Relaxed structures from a DFT study of an O vacancy near the interface of amorphous HfO2 on amorphous InGaZnO4

They can include metastable forms and reference structures, such as a clean host or a free molecule. Learned potentials proposed many of the starting structures, and made any amorphous part.

A periodic cell (Ga20Hf40In20O159Zn20, charge +2), relaxed in r2SCAN:
259
Lattice="11 0 0 0 11 0 0 0 26.3517" pbc="T T T"
O 6.013 8.363 0.029
O 7.838 0.96 0.084
In 1.752 9.139 0.101
O 5.171 0.025 0.458
O 4.261 5.617 0.461
O 3.426 8.139 0.716
In 9.489 2.306 0.828
O 0.424 7.463 0.797
Ga 1.224 4.106 0.885
Zn 5.214 1.97 0.984
Zn 6.985 7.427 1.436
O 8.951 7.135 1.515
O 7.583 9.649 1.575
In 1.896 0.894 1.784
O 6.978 5.341 1.794
In 4.849 9.44 1.754
In 9.652 9.837 1.808
O 0.75 10.079 1.752
Zn 7.214 0.543 2.011
O 0.801 2.679 2.064
O 3.67 2.005 2.221
O 1.584 5.291 2.198
In 3.569 6.436 2.266
O 6.632 2.372 2.352
Ga 0.567 6.856 2.487
O 9.262 0.913 2.585
O 9.277 3.795 2.613
Ga 8.659 5.572 2.61
O 5.385 7.624 2.721
O 3.218 10.33 2.775
Zn 5.993 4.078 2.942
O 1.928 7.795 3.165
O 5.88 10.73 3.37
Zn 3.048 3.186 3.546
O 4.324 4.738 3.549
O 10.333 6.106 3.637
Ga 1.665 9.587 3.569
Zn 4.275 0.725 3.683
In 0.16 3.96 3.726
Zn 8.168 2.477 3.776
O 10.184 9.326 3.834
O 1.243 0.526 4.017
O 7.81 6.07 4.38
In 10.217 0.455 4.577
In 5.777 7.337 4.729
In 9.205 7.726 4.73
O 1.9 3.986 4.844
Ga 6.893 10.428 4.843
O 6.778 3.385 4.913
O 3.673 6.915 4.894
O 7.342 8.692 5.033
O 10.236 2.696 5.119
O 8.187 0.756 5.185
O 3.739 1.782 5.222
O 2.085 9.458 5.436
In 3.618 4.973 5.62
Ga 7.318 4.892 5.8
Zn 5.434 2.217 5.99
In 2.028 0.642 6.064
O 5.736 5.765 6.206
Ga 3.041 8.069 6.151
O 5.949 0.175 6.251
O 10.982 10.785 6.461
O 9.983 7.599 6.609
O 4.816 8.521 6.668
Ga 10.698 3.113 6.876
Zn 0.474 8.859 6.874
Ga 7.77 1.066 7.063
O 8.365 4.959 7.311
O 0.104 4.813 7.446
O 1.89 7.455 7.416
Ga 4.915 10.2 7.441
O 1.045 1.967 7.562
O 6.494 2.349 7.605
O 3.344 4.563 7.597
O 9.237 2.239 7.708
Ga 9.79 6.129 7.659
Zn 5.628 7.019 7.731
O 3.166 10.756 7.667
O 8.484 10.645 7.991
Zn 1.762 5.64 8.161
In 10.415 0.458 8.421
O 7.271 7.314 8.673
O 0.63 9.592 8.83
In 7.827 3.528 8.888
O 5.806 10.488 8.981
Zn 2.042 2.321 9.155
O 4.559 6.495 9.24
In 7.597 9.255 9.238
Ga 4.247 4.579 9.296
Ga 2.42 10.052 9.254
Zn 5.514 1.437 9.431
O 10.316 6.717 9.366
O 3.963 2.714 9.532
O 6.137 4.524 9.991
O 3.691 8.959 9.979
O 2.443 5.441 10.11
Ga 10.93 8.402 10.1
O 7.205 1.998 10.215
O 2.168 0.52 10.266
O 10.111 0.97 10.386
Ga 3.194 7.193 10.537
O 9.036 4.02 10.559
In 6.367 6.652 10.555
O 9.294 9.091 10.587
Ga 9.655 5.736 10.804
O 1.37 2.803 10.93
O 1.441 7.957 11.068
O 6.51 8.826 11.052
Ga 4.942 9.875 11.13
O 5.08 0.702 11.285
In 8.321 0.691 11.342
Zn 0.662 0.637 11.552
In 3.409 1.873 11.575
Ga 1.734 4.446 11.65
O 8.205 6.485 11.62
Zn 6.796 3.385 11.676
O 0.024 5.234 11.911
O 4.573 6.782 11.864
O 3.531 3.955 12.117
In 9.88 3.255 12.433
O 0.284 9.962 12.539
In 8.608 8.488 12.552
O 4.251 9.44 12.794
O 7.942 2.201 12.854
Ga 4.492 5.265 12.878
Ga 1.077 8.345 12.967
O 8.062 10.536 13
O 6.213 4.562 13.128
O 10.794 1.574 13.173
O 2.651 1.026 13.312
O 10.409 7.501 13.348
O 2.028 6.703 13.44
Zn 5.54 8.289 13.514
O 1.202 3.931 13.585
Zn 7.776 5.822 13.719
O 7.239 7.657 13.836
Zn 10.302 10.741 13.947
O 9.399 4.62 13.974
Hf 0.235 5.737 14.128
Zn 3.284 10.339 14.161
Hf 1.44 2.136 14.46
Hf 7.428 0.979 14.606
O 4.271 5.529 14.708
O 1.859 8.869 14.734
O 5.662 2.264 15.039
Hf 2.997 7.138 15.266
O 4.715 8.225 15.328
Hf 5.681 4.241 15.38
O 8.981 10.896 15.366
O 0.675 0.321 15.513
O 8.435 2.367 15.707
O 7.348 5.217 15.673
O 6.107 10.84 15.716
O 2.885 2.628 15.84
O 1.65 5.664 15.828
O 0.096 2.799 15.921
O 10.201 6.024 15.908
O 3.365 10.741 16.065
Hf 9.189 4.277 16.186
Hf 4.529 1.278 16.504
Hf 10.003 1.165 16.57
Hf 1.299 9.733 16.707
Hf 5.838 9.057 16.777
O 7.507 8.055 16.92
O 2.401 7.856 17.135
O 10.803 8.263 17.132
O 5.384 4.258 17.316
Hf 0.596 6.413 17.443
Hf 1.76 3.354 17.474
O 10.876 4.337 17.649
O 10.464 10.606 17.824
O 5.079 7.398 17.907
O 5.839 1.45 18.038
O 8.3 4.614 17.96
Hf 6.728 6.104 18.135
Hf 9.031 8.753 18.128
O 9.323 1.988 18.303
O 3.462 2.273 18.26
O 2.243 10.25 18.349
O 5.094 9.899 18.545
O 2.102 5.136 18.561
O 7.944 10.399 18.56
O 1.018 1.977 18.652
Hf 3.536 8.478 18.999
Hf 5.211 3.2 19.129
O 8.096 7.181 19.187
Hf 9.8 3.797 19.295
O 10.564 6.109 19.319
Hf 9.643 0.427 19.638
Hf 6.291 0.228 19.746
Hf 2.533 0.832 19.66
O 5.815 5.274 19.687
O 1.648 7.754 19.674
O 9.961 8.905 19.982
O 6.82 2.473 20.165
O 4.532 1.235 20.375
Hf 1.364 5.762 20.371
O 0.488 0.175 20.607
O 8.609 4.78 20.556
O 2.961 9.892 20.615
O 0.403 4.028 20.744
O 4.244 7.567 20.675
O 9.65 2.211 20.782
O 4.148 3.797 20.774
O 8.092 0.141 20.928
Hf 9.227 6.706 20.897
Hf 0.791 9.114 21.016
O 2.248 1.984 21.377
O 5.962 9.895 21.473
Hf 4.644 5.664 21.562
Hf 7.525 3.508 21.728
O 0.132 7.023 21.743
Hf 0.361 2.257 21.853
O 7.839 7.806 21.858
O 2.517 5.906 21.995
Hf 4.141 9.166 22.238
Hf 4.117 2.274 22.282
O 6.48 5.163 22.285
Hf 7.868 9.757 22.39
O 2.046 8.652 22.604
O 10.043 9.598 22.565
O 3.993 0.149 22.833
O 6.151 2.353 22.875
O 8.931 5.67 22.875
O 4.144 4.236 23.193
O 5.115 7.381 23.152
O 8.665 2.946 23.305
O 0.638 0.839 23.445
Hf 1.448 6.94 23.449
O 0.368 3.41 23.577
Hf 7.209 6.668 23.554
O 8.488 0.145 24.001
O 7.498 8.663 24.203
O 3.246 2.058 24.251
Hf 10.402 10.492 24.315
Hf 9.67 4.486 24.387
O 6.093 0.194 24.525
Hf 7.301 1.921 24.559
O 10.946 6.151 24.622
O 3.844 9.194 24.57
O 2.881 6.277 24.688
Hf 4.08 0.175 24.842
O 0.499 8.715 24.823
O 5.846 5.733 24.935
Hf 1.213 2.133 24.963
Hf 4.098 4.263 25.154
O 8.429 6.124 25.319
Hf 4.493 7.322 25.326
O 5.605 2.957 25.706
O 8.299 3.463 25.713
Hf 7.229 10.001 25.78
O 10.735 1.061 25.889
Hf 9.916 7.43 25.866
O 9.347 9.431 26
O 2.319 0.288 26.072
O 2.451 3.46 26.101
O 10.804 3.772 26.133
Zn 6.955 4.796 26.279

A periodic cell (Ga20Hf40In20O159Zn20), relaxed in r2SCAN:
259
Lattice="11 0 0 0 11 0 0 0 26.3517" pbc="T T T"
O 10.51 4.215 0.009
O 6.015 8.342 0.013
O 7.828 0.943 0.073
In 1.734 9.098 0.148
O 5.15 0.005 0.436
O 4.237 5.594 0.431
O 3.443 8.136 0.69
Ga 1.113 4.192 0.843
O 0.452 7.396 0.79
In 9.484 2.383 0.884
Zn 5.189 1.959 1.002
O 8.947 7.152 1.505
Zn 6.975 7.429 1.454
O 7.55 9.647 1.569
O 0.704 10.086 1.703
In 1.818 0.912 1.802
O 6.98 5.352 1.778
In 4.835 9.443 1.773
In 9.617 9.813 1.838
O 0.666 2.688 1.949
Zn 7.226 0.556 2.025
O 3.6 2.022 2.18
O 1.633 5.271 2.205
O 6.6 2.371 2.342
In 3.58 6.413 2.268
Ga 0.592 6.823 2.505
O 9.239 0.893 2.577
Ga 8.659 5.577 2.619
O 9.208 3.776 2.686
O 5.371 7.625 2.719
O 3.172 10.335 2.739
Zn 6.016 4.089 2.962
O 1.94 7.816 3.13
O 5.845 10.743 3.362
O 4.34 4.759 3.533
Zn 3.077 3.212 3.553
O 10.332 6.095 3.628
Ga 1.624 9.589 3.584
Zn 4.221 0.724 3.67
In 0.142 3.932 3.735
Zn 8.135 2.473 3.833
O 10.227 9.317 3.842
O 1.208 0.529 3.988
O 7.793 6.085 4.37
In 10.188 0.451 4.597
In 5.758 7.35 4.744
O 1.893 3.985 4.838
In 9.201 7.734 4.753
O 6.743 3.402 4.928
O 3.647 6.904 4.925
Ga 6.848 10.448 4.852
O 7.33 8.717 5.022
O 10.237 2.671 5.144
O 8.149 0.779 5.189
O 3.704 1.779 5.207
O 2.074 9.469 5.441
In 3.636 4.948 5.646
Ga 7.313 4.911 5.802
Zn 5.385 2.257 6.009
In 2.003 0.668 6.072
O 5.731 5.781 6.231
Ga 3.02 8.073 6.17
O 5.922 0.194 6.274
O 10.968 10.8 6.481
O 9.963 7.63 6.647
O 4.795 8.535 6.693
Ga 10.68 3.132 6.895
Zn 0.458 8.886 6.899
Ga 7.736 1.091 7.072
O 8.341 4.984 7.334
O 0.087 4.832 7.473
O 1.876 7.498 7.468
Ga 4.887 10.218 7.46
O 1.013 1.98 7.609
O 6.448 2.36 7.638
O 3.315 4.58 7.646
O 9.204 2.266 7.726
Ga 9.771 6.147 7.679
Zn 5.612 7.034 7.747
O 3.14 10.78 7.693
O 8.457 10.677 8.018
Zn 1.746 5.667 8.167
In 10.389 0.494 8.445
O 7.254 7.33 8.708
In 7.798 3.557 8.896
O 0.603 9.624 8.872
O 5.767 10.491 9.022
Zn 2.024 2.344 9.184
Ga 4.222 4.599 9.325
O 4.543 6.525 9.276
In 7.583 9.273 9.255
Ga 2.398 10.075 9.27
Zn 5.494 1.458 9.43
O 10.299 6.73 9.398
O 3.939 2.729 9.581
O 6.103 4.547 10.043
O 3.661 8.978 10.017
Ga 10.913 8.413 10.119
O 7.175 2.033 10.234
O 2.433 5.459 10.161
O 2.165 0.533 10.313
O 10.069 1.003 10.428
O 9.002 4.037 10.595
In 6.351 6.67 10.572
Ga 3.176 7.214 10.563
O 9.277 9.102 10.624
Ga 9.637 5.749 10.827
O 1.341 2.812 10.973
O 1.417 7.966 11.106
O 6.5 8.841 11.096
Ga 4.931 9.902 11.129
O 5.096 0.725 11.325
In 8.254 0.684 11.338
Zn 0.632 0.658 11.561
In 3.406 1.878 11.597
Zn 6.77 3.4 11.69
Ga 1.718 4.458 11.676
O 8.185 6.488 11.662
O 0.003 5.245 11.945
O 4.562 6.804 11.913
O 3.509 3.957 12.171
In 9.848 3.251 12.431
In 8.574 8.495 12.568
O 0.287 9.994 12.578
O 4.233 9.464 12.801
O 7.905 2.202 12.88
Ga 4.48 5.271 12.9
Ga 1.055 8.366 12.987
O 8.083 10.554 13.04
O 10.773 1.597 13.218
O 6.201 4.568 13.173
O 2.655 1.053 13.353
O 10.389 7.521 13.383
O 2.007 6.72 13.474
Zn 5.507 8.275 13.488
O 1.192 3.954 13.626
Zn 7.765 5.839 13.734
O 7.213 7.672 13.872
Zn 10.236 10.761 13.938
O 9.38 4.622 14
Hf 0.215 5.75 14.143
Zn 3.271 10.351 14.168
Hf 1.419 2.151 14.472
Hf 7.41 0.998 14.621
O 4.254 5.536 14.736
O 1.845 8.883 14.76
O 5.644 2.276 15.063
Hf 2.982 7.147 15.283
O 4.697 8.235 15.328
Hf 5.675 4.255 15.39
O 8.954 10.908 15.402
O 0.658 0.341 15.537
O 8.418 2.385 15.725
O 7.334 5.243 15.713
O 6.083 10.853 15.728
O 2.868 2.636 15.867
O 1.64 5.673 15.861
O 10.188 6.041 15.932
O 0.083 2.814 15.953
O 3.347 10.749 16.078
Hf 9.182 4.289 16.2
Hf 4.507 1.289 16.52
Hf 9.987 1.175 16.583
Hf 1.29 9.758 16.713
Hf 5.827 9.062 16.769
O 7.499 8.064 16.928
O 10.792 8.281 17.145
O 2.393 7.875 17.154
O 5.371 4.268 17.33
Hf 1.75 3.375 17.489
Hf 0.585 6.434 17.463
O 10.869 4.358 17.669
O 10.458 10.624 17.835
O 5.073 7.408 17.907
O 5.828 1.465 18.049
O 8.295 4.608 17.977
Hf 6.727 6.111 18.131
Hf 9.019 8.767 18.136
O 9.311 1.987 18.325
O 3.448 2.285 18.281
O 2.228 10.287 18.359
O 5.085 9.911 18.538
O 2.093 5.151 18.586
O 7.929 10.411 18.564
O 1.002 2.028 18.701
Hf 3.527 8.498 18.998
Hf 5.208 3.217 19.141
O 8.099 7.186 19.192
Hf 9.802 3.785 19.306
O 10.553 6.128 19.332
Hf 6.286 0.24 19.749
Hf 9.644 0.419 19.659
Hf 2.514 0.856 19.688
O 5.807 5.293 19.686
O 1.633 7.773 19.674
O 9.949 8.976 19.98
O 6.813 2.484 20.18
O 4.522 1.243 20.386
Hf 1.352 5.784 20.39
O 8.596 4.769 20.546
O 0.494 0.19 20.619
O 2.957 9.905 20.613
O 4.227 7.576 20.663
O 9.658 2.209 20.8
O 4.146 3.804 20.782
O 0.378 4.061 20.801
O 8.079 0.154 20.936
Hf 9.214 6.68 20.914
Hf 0.785 9.131 21.017
O 2.234 2.01 21.417
O 5.956 9.893 21.463
Hf 4.632 5.681 21.574
O 0.117 7.048 21.736
Hf 7.53 3.513 21.753
Hf 0.344 2.285 21.9
O 7.843 7.805 21.854
O 2.508 5.933 22.001
Hf 4.133 9.167 22.239
Hf 4.134 2.277 22.289
O 6.465 5.156 22.279
Hf 7.853 9.754 22.395
O 2.034 8.681 22.598
O 10.039 9.591 22.578
O 3.989 0.151 22.829
O 6.152 2.357 22.88
O 8.903 5.637 22.865
O 5.104 7.351 23.119
O 4.12 4.24 23.196
O 8.675 2.927 23.309
O 0.662 0.782 23.42
Hf 1.429 6.977 23.466
Hf 7.198 6.662 23.556
O 0.349 3.359 23.682
O 8.497 0.141 23.989
O 7.452 8.673 24.176
O 3.325 2.049 24.281
Hf 10.392 10.472 24.323
Hf 9.655 4.484 24.43
O 6.104 0.175 24.505
O 3.881 9.173 24.521
Hf 7.31 1.904 24.573
O 10.907 6.181 24.556
O 2.856 6.306 24.682
Hf 4.108 0.136 24.849
O 0.51 8.712 24.833
Hf 1.315 1.995 24.94
O 5.83 5.718 24.916
Hf 4.059 4.24 25.161
O 8.393 6.146 25.294
Hf 4.495 7.303 25.325
O 5.57 2.955 25.718
O 8.241 3.442 25.697
Hf 7.222 9.986 25.79
O 10.714 1.179 25.864
Hf 9.911 7.392 25.896
O 2.297 0.281 26.025
O 2.285 3.539 25.995
O 9.335 9.4 25.984
Zn 6.914 4.78 26.284

A periodic cell (Ga20Hf40In20O159Zn20, charge +2), relaxed in HSE06:
259
Lattice="11 0 0 0 11 0 0 0 26.3517" pbc="T T T"
O 6.012 8.369 0.045
O 7.817 0.975 0.082
In 1.73 9.152 0.126
O 4.267 5.648 0.443
O 5.186 0.012 0.452
O 3.422 8.176 0.703
In 9.43 2.298 0.804
O 0.386 7.527 0.839
Ga 1.222 4.133 0.878
Zn 5.248 1.961 0.974
Zn 6.978 7.427 1.449
O 8.934 7.105 1.506
O 7.601 9.659 1.573
In 1.923 0.894 1.794
O 6.975 5.328 1.804
In 4.842 9.457 1.762
In 9.662 9.857 1.804
O 0.754 10.107 1.767
Zn 7.221 0.532 2.035
O 1.635 5.359 2.131
O 3.708 1.997 2.207
O 0.991 2.759 2.162
In 3.581 6.464 2.235
O 6.661 2.371 2.351
Ga 0.588 6.87 2.502
O 9.284 0.923 2.576
O 9.3 3.783 2.605
Ga 8.662 5.555 2.6
O 5.37 7.644 2.729
O 3.228 10.355 2.781
Zn 5.995 4.064 2.961
O 1.948 7.82 3.159
Zn 2.942 3.305 3.335
O 5.874 10.74 3.383
O 4.314 4.753 3.511
O 10.352 6.093 3.621
Ga 1.695 9.602 3.579
Zn 4.274 0.773 3.701
Zn 8.177 2.466 3.791
In 0.123 3.962 3.767
O 10.13 9.313 3.822
O 1.23 0.503 4.037
O 7.84 6.043 4.376
In 10.215 0.42 4.588
In 5.75 7.33 4.731
In 9.187 7.71 4.724
O 1.898 4.013 4.788
Ga 6.886 10.406 4.845
O 6.777 3.375 4.923
O 3.667 6.896 4.909
O 7.32 8.665 5.012
O 10.222 2.677 5.132
O 8.193 0.721 5.19
O 3.733 1.734 5.285
O 2.084 9.443 5.441
In 3.604 4.941 5.575
Ga 7.321 4.885 5.799
Zn 5.425 2.194 6.021
In 2.03 0.62 6.075
O 5.745 5.765 6.179
Ga 3.031 8.051 6.154
O 5.97 0.141 6.27
O 10.975 10.759 6.467
O 9.978 7.553 6.588
O 4.802 8.507 6.668
Ga 10.681 3.072 6.894
Zn 0.463 8.828 6.873
Ga 7.761 1.026 7.071
O 8.355 4.932 7.321
O 0.1 4.775 7.437
O 1.876 7.429 7.404
Ga 4.907 10.181 7.445
O 1.033 1.934 7.562
O 6.503 2.317 7.619
O 3.37 4.56 7.56
Ga 9.793 6.091 7.649
O 9.227 2.204 7.726
Zn 5.606 6.996 7.725
O 3.156 10.718 7.675
O 8.473 10.612 8.004
Zn 1.774 5.608 8.132
In 10.398 0.413 8.42
O 7.229 7.319 8.686
O 0.619 9.556 8.834
In 7.814 3.495 8.899
O 5.795 10.465 8.981
Zn 2.04 2.279 9.156
O 4.539 6.472 9.236
Ga 4.243 4.561 9.277
In 7.578 9.24 9.255
Ga 2.405 10.027 9.26
O 10.279 6.674 9.364
Zn 5.503 1.411 9.454
O 3.953 2.708 9.531
O 6.132 4.517 9.975
O 3.663 8.937 10.005
O 2.429 5.414 10.099
Ga 10.914 8.355 10.087
O 7.189 1.983 10.239
O 2.154 0.497 10.263
O 10.095 0.917 10.375
In 6.342 6.645 10.549
Ga 3.177 7.163 10.536
O 8.994 3.99 10.598
O 9.284 9.042 10.582
Ga 9.621 5.708 10.812
O 1.372 2.777 10.931
O 1.417 7.924 11.065
O 6.491 8.815 11.058
Ga 4.919 9.851 11.146
O 5.029 0.678 11.283
In 8.331 0.716 11.365
Zn 0.646 0.623 11.55
In 3.386 1.867 11.575
Ga 1.713 4.423 11.635
O 8.172 6.467 11.615
Zn 6.812 3.407 11.678
O 4.553 6.75 11.848
O 0.003 5.208 11.907
O 3.498 3.941 12.137
In 9.867 3.264 12.482
In 8.598 8.479 12.535
O 0.285 9.956 12.554
O 4.254 9.429 12.818
O 7.937 2.202 12.875
Ga 4.47 5.25 12.881
Ga 1.055 8.333 12.962
O 8.083 10.536 12.995
O 6.191 4.557 13.142
O 10.78 1.577 13.174
O 2.638 1.033 13.315
O 10.391 7.489 13.335
O 2.008 6.708 13.45
O 1.167 3.924 13.594
Zn 5.552 8.31 13.557
Zn 7.753 5.829 13.731
O 7.252 7.67 13.834
O 9.385 4.63 13.99
Zn 10.286 10.742 13.951
Hf 0.227 5.737 14.131
Zn 3.256 10.34 14.158
Hf 1.425 2.13 14.468
Hf 7.421 0.984 14.625
O 4.258 5.533 14.707
O 1.843 8.864 14.745
O 5.655 2.269 15.069
Hf 2.984 7.146 15.27
Hf 5.664 4.247 15.392
O 4.712 8.217 15.356
O 8.965 10.907 15.378
O 0.656 0.318 15.521
O 8.435 2.371 15.719
O 7.335 5.211 15.679
O 6.092 10.841 15.725
O 2.869 2.624 15.848
O 1.641 5.678 15.83
O 0.097 2.792 15.94
O 10.198 6.022 15.913
O 3.345 10.747 16.067
Hf 9.174 4.286 16.195
Hf 4.513 1.275 16.517
Hf 9.993 1.165 16.582
Hf 1.297 9.732 16.714
Hf 5.832 9.058 16.8
O 7.501 8.059 16.945
O 2.394 7.86 17.143
O 10.797 8.262 17.148
O 5.379 4.276 17.331
Hf 0.587 6.409 17.447
Hf 1.745 3.348 17.481
O 10.863 4.339 17.655
O 10.449 10.605 17.833
O 5.081 7.41 17.932
O 5.822 1.453 18.05
O 8.295 4.622 17.97
Hf 9.028 8.756 18.144
Hf 6.721 6.107 18.162
O 9.322 1.984 18.317
O 3.451 2.276 18.262
O 2.237 10.249 18.359
O 2.08 5.138 18.564
O 5.081 9.907 18.552
O 7.936 10.398 18.58
O 1.015 1.98 18.668
Hf 3.524 8.485 19.012
Hf 5.197 3.202 19.136
O 8.098 7.184 19.204
Hf 9.796 3.793 19.304
O 10.561 6.11 19.332
Hf 9.637 0.421 19.652
Hf 2.519 0.833 19.67
O 5.808 5.273 19.704
O 1.643 7.754 19.686
Hf 6.282 0.235 19.756
O 9.959 8.927 19.993
O 6.802 2.476 20.174
O 4.517 1.242 20.379
Hf 1.353 5.765 20.377
O 0.486 0.176 20.62
O 8.608 4.776 20.566
O 2.947 9.89 20.624
O 4.229 7.57 20.687
O 9.654 2.207 20.787
O 4.142 3.801 20.782
O 0.392 4.032 20.756
O 8.08 0.149 20.939
Hf 9.223 6.701 20.906
Hf 0.79 9.114 21.025
O 2.237 1.989 21.386
O 5.959 9.898 21.477
Hf 4.633 5.669 21.578
Hf 7.503 3.521 21.729
O 0.129 7.028 21.75
Hf 0.353 2.262 21.864
O 7.848 7.813 21.871
O 2.502 5.908 22.003
Hf 4.139 9.169 22.24
Hf 4.103 2.277 22.285
O 6.474 5.177 22.29
Hf 7.863 9.763 22.397
O 2.038 8.652 22.615
O 10.032 9.603 22.586
O 3.989 0.156 22.834
O 6.138 2.367 22.876
O 8.932 5.677 22.882
O 5.112 7.381 23.147
O 4.135 4.239 23.195
O 8.642 2.965 23.305
O 0.614 0.851 23.462
Hf 1.442 6.943 23.457
O 0.348 3.409 23.598
Hf 7.205 6.68 23.552
O 8.474 0.152 24.011
O 7.466 8.68 24.203
O 3.228 2.051 24.252
Hf 10.386 10.496 24.329
Hf 9.66 4.496 24.392
O 6.083 0.218 24.529
O 3.865 9.204 24.546
Hf 7.28 1.935 24.552
O 10.951 6.148 24.657
O 2.887 6.297 24.684
Hf 4.074 0.179 24.837
O 0.493 8.726 24.846
O 5.844 5.751 24.93
Hf 1.206 2.132 24.975
Hf 4.093 4.291 25.15
O 8.426 6.135 25.309
Hf 4.499 7.345 25.32
O 5.597 2.981 25.706
O 8.288 3.475 25.707
Hf 7.212 10.014 25.786
O 10.732 1.063 25.917
Hf 9.906 7.436 25.883
O 9.333 9.434 26.001
O 2.319 0.29 26.084
O 2.433 3.496 26.073
O 10.788 3.742 26.177
Zn 6.942 4.81 26.28
